Relaxed structures: CuGa2 with Ag on 3 of 7 Cu sites

The cell and atoms relaxed within their starting symmetry. The learned potential PET-MAD chose the sites of any additives.

The crystal (Ag3Cu4Ga14), relaxed in r2SCAN:
{"group": "P-1", "cell": {"a": 6.472, "b": 7.159, "c": 8.244, "alpha": 72.43, "beta": 71.8, "gamma": 79.57}, "sites": [["Ag", "1b", 0, 0, 0.5], ["Ag", "2i", 0.4217, 0.144, 0.3536], ["Cu", "2i", 0.1537, 0.7104, 0.7923], ["Cu", "2i", 0.2844, 0.4314, 0.0697], ["Ga", "2i", 0.0472, 0.3944, 0.3956], ["Ga", "2i", 0.0773, 0.3465, 0.8825], ["Ga", "2i", 0.1966, 0.0901, 0.7137], ["Ga", "2i", 0.2122, 0.0637, 0.1455], ["Ga", "2i", 0.3473, 0.7972, 0.99], ["Ga", "2i", 0.3686, 0.7438, 0.4577], ["Ga", "2i", 0.4934, 0.5277, 0.2537]]}
